Relaxed structures from a DFT study of gaseous AlF2I; name: difluoroiodoaluminium

They can include metastable forms and fragments. An ion may have rearranged or come apart. Learned potentials proposed many of the starting structures.

The cation of AlF2I (1 Al, 2 F and 1 I atoms, charge +1, doublet), relaxed in ωB97X-D3(BJ):
4
pbc="F F F"
Al 0.037 0.146 -0.356
F 0.363 -1.054 -1.382
F -0.201 1.739 -0.28
I -0.199 -0.832 2.017

The anion of AlF2I (1 Al, 2 F and 1 I atoms, charge -1, doublet), relaxed in ωB97X-D3(BJ):
4
pbc="F F F"
Al -0.581 -0.101 0.022
F -0.201 -0.995 -1.371
F -0.606 1.555 -0.356
I 1.389 -0.459 1.705
